Relaxed structures: P-62m CaAgP(10-10) on P-3m1 CaZn2P2(0001)

1 cell of CaAgP(10-10) on 2 of CaZn2P2(0001), with [0001] along [11-20]; the film is strained by −1.0% and −4.0% in the plane and +2.1% along its normal. The learned potential PET-MAD placed the film on the substrate, for up to three pairs of terminations. DFT then relaxed up to 6 Å on each side of the interface, with the rest of the substrate held and the rest of the film rigid, and the same atoms of each slab alone.

The interface (12 Ag, 20 Ca, 28 P and 16 Zn atoms), relaxed in r2SCAN+rVV10:
76
Lattice="4.0037 0 0 0 6.9347 0 0 0 64" pbc="T T F"
Zn 2 1.157 7.054
Zn 4.002 4.624 7.054
P 4.001 2.312 7.41
P 1.999 5.779 7.41
Ca 4.003 0 9.323
Ca 2.001 3.467 9.323
P 2.002 1.155 11.093
P 0 4.622 11.093
Zn 0 2.312 11.79
Zn 2.002 5.779 11.79
Zn 2.002 1.156 13.598
Zn 0 4.623 13.598
P 0 2.312 14.302
P 2.002 5.779 14.302
Ca 0 0 16.089
Ca 2.002 3.467 16.089
P 2.002 1.156 17.875
P 0 4.623 17.875
Zn 0 2.312 18.58
Zn 2.002 5.779 18.58
Zn 2.002 1.156 20.388
Zn 0 4.623 20.388
P 0 2.312 21.092
P 2.002 5.779 21.092
Ca 0 0 22.879
Ca 2.002 3.467 22.879
P 2.002 1.156 24.666
P 0 4.623 24.666
Zn 0 2.312 25.37
Zn 2.002 5.779 25.37
Zn 2.002 1.156 27.178
Zn 0 4.623 27.178
P 0 2.323 27.871
P 2.001 5.763 27.88
Ca 4.002 0.031 29.612
Ca 2.001 3.442 29.693
P 1.999 1.159 31.282
P 4.002 4.54 31.774
Zn 1.999 5.869 31.925
Zn 4 2.061 32.249
Ag 3.998 5.848 33.926
P 3.997 1.355 34.512
Ca 1.995 3.375 34.539
Ca 1.995 0.005 36.008
P 3.996 4.841 36.349
Ag 3.997 2.335 36.898
Ca 1.994 4.249 38.43
P 1.994 1.393 38.491
Ag 3.996 6.577 38.472
Ag 3.996 2.277 40.017
P 3.995 4.86 40.51
Ca 1.994 6.903 40.99
Ca 1.994 3.435 42.1
P 3.995 1.394 42.582
Ag 3.995 5.747 43.072
Ca 1.994 0.806 44.643
Ag 3.995 3.124 44.64
P 1.994 4.86 44.642
Ag 3.996 5.744 46.211
P 3.995 1.393 46.704
Ca 1.994 3.436 47.184
Ca 1.994 6.902 48.294
P 3.995 4.861 48.776
Ag 3.995 2.279 49.266
P 1.994 1.393 50.836
Ca 1.994 4.273 50.837
Ag 3.995 6.591 50.834
Ag 3.996 2.277 52.405
P 3.994 4.868 52.873
Ca 1.993 6.894 53.375
Ca 1.993 3.478 54.446
P 3.994 1.383 55.033
Ag 3.992 5.752 55.46
Ag 3.996 3.291 56.827
Ca 1.989 0.751 56.965
P 1.996 4.87 57.009

The strained slab of P-62m CaAgP(10-10) alone (12 Ag, 12 Ca and 12 P atoms), relaxed in r2SCAN+rVV10:
36
Lattice="4.0037 0 0 0 6.9347 0 0 0 36" pbc="T T F"
Ag 3.99 5.992 6.551
P 3.99 1.481 6.849
Ca 1.988 3.38 7.064
Ca 1.988 0.075 8.431
P 3.99 4.828 8.81
Ag 3.989 2.312 9.333
P 1.989 1.388 10.946
Ca 1.988 4.246 10.884
Ag 3.99 6.575 10.939
Ag 3.991 2.263 12.47
P 3.99 4.846 12.963
Ca 1.989 6.889 13.443
Ca 1.988 3.421 14.553
P 3.99 1.38 15.035
Ag 3.99 5.733 15.525
Ca 1.989 0.792 17.096
Ag 3.99 3.11 17.093
P 1.988 4.847 17.095
Ag 3.991 5.731 18.664
P 3.99 1.379 19.157
Ca 1.989 3.422 19.637
Ca 1.988 6.888 20.747
P 3.99 4.848 21.229
Ag 3.99 2.266 21.719
P 1.988 1.379 23.289
Ca 1.989 4.26 23.29
Ag 3.99 6.577 23.287
Ag 3.991 2.263 24.858
P 3.989 4.855 25.326
Ca 1.988 6.881 25.828
Ca 1.988 3.465 26.899
P 3.989 1.37 27.487
Ag 3.986 5.738 27.913
Ag 3.991 3.278 29.28
Ca 1.984 0.737 29.419
P 1.991 4.857 29.462

The interface (12 Ag, 20 Ca, 28 P and 16 Zn atoms), relaxed in r2SCAN+rVV10:
76
Lattice="4.0037 0 0 0 6.9347 0 0 0 64" pbc="T T F"
Zn 2 1.157 6.873
Zn 4.002 4.624 6.873
P 4.001 2.312 7.229
P 1.999 5.779 7.229
Ca 4.003 0 9.141
Ca 2.001 3.467 9.141
P 2.002 1.155 10.912
P 0 4.622 10.912
Zn 0 2.312 11.608
Zn 2.002 5.779 11.608
Zn 2.002 1.156 13.416
Zn 0 4.623 13.416
P 0 2.312 14.121
P 2.002 5.779 14.121
Ca 0 0 15.907
Ca 2.002 3.467 15.907
P 2.002 1.156 17.694
P 0 4.623 17.694
Zn 0 2.312 18.398
Zn 2.002 5.779 18.398
Zn 2.002 1.156 20.206
Zn 0 4.623 20.206
P 0 2.312 20.911
P 2.002 5.779 20.911
Ca 0 0 22.698
Ca 2.002 3.467 22.698
P 2.002 1.156 24.484
P 0 4.623 24.484
Zn 0 2.312 25.189
Zn 2.002 5.779 25.189
Zn 2.002 1.156 26.997
Zn 0 4.623 26.997
P 0 2.322 27.701
P 2.003 5.76 27.695
Ca 0.002 6.92 29.417
Ca 2.003 3.476 29.526
P 2.006 1.142 31.041
P 0.004 4.603 31.704
Zn 0.004 1.964 31.965
Zn 2.005 5.951 31.986
Ca 2.008 3.288 33.663
Ag 0.005 5.816 34.25
P 0.006 1.423 34.254
P 2.01 4.871 36.031
Ca 2.009 0.743 36.124
Ag 0.008 3.163 36.163
Ag 0.008 5.717 37.667
P 0.008 1.386 38.182
Ca 2.01 3.436 38.638
Ca 2.011 6.898 39.752
P 0.008 4.857 40.234
Ag 0.008 2.276 40.724
P 2.011 1.389 42.294
Ca 2.011 4.269 42.295
Ag 0.008 6.587 42.292
Ag 0.01 2.273 43.863
P 0.009 4.856 44.356
Ca 2.011 6.899 44.836
Ca 2.011 3.431 45.946
P 0.008 1.39 46.428
Ag 0.008 5.743 46.918
Ca 2.011 0.802 48.489
Ag 0.008 3.12 48.486
P 2.011 4.857 48.487
Ag 0.01 5.74 50.057
P 0.009 1.389 50.55
Ca 2.011 3.432 51.029
Ca 2.011 6.898 52.139
P 0.008 4.859 52.581
Ag 0.007 2.275 53.099
Ag 0.006 6.594 54.638
P 2.012 1.383 54.72
Ca 2.009 4.288 54.685
Ag 0.009 2.475 56.108
P 0.004 4.928 56.687
Ca 2.007 6.714 57.163

The strained slab of P-62m CaAgP(10-10) alone (12 Ag, 12 Ca and 12 P atoms), relaxed in r2SCAN+rVV10:
36
Lattice="4.0037 0 0 0 6.9347 0 0 0 38.4" pbc="T T F"
Ca 2.018 3.201 7.417
P 0.016 1.433 7.895
Ag 0.015 5.909 8.493
P 2.018 4.803 9.834
Ca 2.018 0.776 9.906
Ag 0.016 3.092 9.943
Ag 0.017 5.685 11.492
P 0.017 1.351 11.991
Ca 2.019 3.397 12.446
Ca 2.019 6.865 13.557
P 0.017 4.824 14.039
Ag 0.017 2.242 14.529
P 2.019 1.356 16.099
Ca 2.019 4.236 16.1
Ag 0.017 6.554 16.097
Ag 0.018 2.24 17.668
P 0.017 4.823 18.161
Ca 2.019 6.866 18.641
Ca 2.019 3.397 19.751
P 0.017 1.357 20.233
Ag 0.017 5.709 20.723
Ca 2.019 0.768 22.294
Ag 0.017 3.086 22.291
P 2.019 4.823 22.293
Ag 0.018 5.707 23.862
P 0.017 1.355 24.355
Ca 2.019 3.398 24.834
Ca 2.019 6.865 25.944
P 0.016 4.826 26.386
Ag 0.016 2.241 26.904
Ag 0.014 6.561 28.443
P 2.02 1.349 28.525
Ca 2.018 4.254 28.49
Ag 0.017 2.442 29.913
P 0.013 4.895 30.492
Ca 2.015 6.68 30.968

The interface (12 Ag, 20 Ca, 28 P and 16 Zn atoms), relaxed in r2SCAN+rVV10:
76
Lattice="4.0037 0 0 0 6.9347 0 0 0 64" pbc="T T F"
Zn 2 1.157 6.932
Zn 4.002 4.624 6.932
P 4.001 2.312 7.288
P 1.999 5.779 7.288
Ca 4.003 0 9.2
Ca 2.001 3.467 9.2
P 2.002 1.155 10.971
P 0 4.622 10.971
Zn 0 2.312 11.667
Zn 2.002 5.779 11.667
Zn 2.002 1.156 13.475
Zn 0 4.623 13.475
P 0 2.312 14.18
P 2.002 5.779 14.18
Ca 0 0 15.966
Ca 2.002 3.467 15.966
P 2.002 1.156 17.753
P 0 4.623 17.753
Zn 0 2.312 18.457
Zn 2.002 5.779 18.457
Zn 2.002 1.156 20.265
Zn 0 4.623 20.265
P 0 2.312 20.97
P 2.002 5.779 20.97
Ca 0 0 22.756
Ca 2.002 3.467 22.756
P 2.002 1.156 24.543
P 0 4.623 24.543
Zn 0 2.312 25.247
Zn 2.002 5.779 25.247
Zn 2.002 1.156 27.055
Zn 0 4.623 27.055
P 0 2.317 27.756
P 2.002 5.77 27.752
Ca 0 0.043 29.51
Ca 2.002 3.443 29.551
P 0.001 4.645 31.341
P 2.003 1.162 31.371
Zn 2.002 5.83 31.746
Zn 0.002 2.313 32.118
Ag 2.004 0.446 34.1
Ca 0.002 4.905 34.212
P 0.002 2.154 34.45
Ag 2.004 2.993 35.779
P 2.004 5.614 36.123
Ca 0.002 0.683 36.748
Ca 0.002 4.158 37.785
P 2.004 2.135 38.319
Ag 2.004 6.471 38.793
Ca 0.003 1.531 40.344
Ag 2.004 3.849 40.341
P 0.002 5.586 40.343
Ag 2.005 6.47 41.912
P 2.004 2.118 42.405
Ca 0.003 4.161 42.885
Ca 0.002 0.693 43.995
P 2.004 5.587 44.477
Ag 2.004 3.005 44.967
Ag 2.004 0.382 46.535
P 0.002 2.119 46.536
Ca 0.003 4.999 46.538
Ag 2.005 3.002 48.106
P 2.004 5.585 48.599
Ca 0.003 0.694 49.078
Ca 0.002 4.16 50.188
P 2.004 2.119 50.671
Ag 2.004 6.472 51.161
Ca 0.001 1.52 52.746
Ag 2.002 3.843 52.702
P 0.004 5.6 52.66
Ag 2.002 6.507 54.278
P 2.003 2.103 54.804
Ca 0 4.288 55.191
Ca 4.003 0.659 56.544
P 1.998 5.705 56.776
Ag 2.003 3.281 57.09

The strained slab of P-62m CaAgP(10-10) alone (12 Ag, 12 Ca and 12 P atoms), relaxed in r2SCAN+rVV10:
36
Lattice="4.0037 0 0 0 6.9347 0 0 0 36" pbc="T T F"
P 0.004 2.171 6.556
Ca 0.004 4.953 6.554
Ag 2.006 0.589 6.741
Ag 2.005 3.029 8.091
P 2.006 5.574 8.498
Ca 0.004 0.733 9.076
Ca 0.004 4.158 10.158
P 2.006 2.131 10.685
Ag 2.006 6.484 11.155
Ca 0.005 1.529 12.71
Ag 2.006 3.847 12.707
P 0.005 5.584 12.709
Ag 2.007 6.468 14.278
P 2.006 2.116 14.771
Ca 0.005 4.159 15.251
Ca 0.005 0.691 16.361
P 2.006 5.585 16.843
Ag 2.006 3.003 17.333
Ag 2.006 0.38 18.901
P 0.005 2.116 18.903
Ca 0.005 4.997 18.904
Ag 2.007 3 20.472
P 2.006 5.583 20.965
Ca 0.005 0.692 21.445
Ca 0.005 4.158 22.555
P 2.006 2.117 23.037
Ag 2.006 6.47 23.527
P 0.006 5.598 25.026
Ca 0.004 1.517 25.112
Ag 2.005 3.841 25.068
Ag 2.004 6.505 26.644
P 2.005 2.1 27.17
Ca 0.003 4.286 27.557
Ca 0.001 0.657 28.91
P 2.001 5.703 29.142
Ag 2.005 3.279 29.456
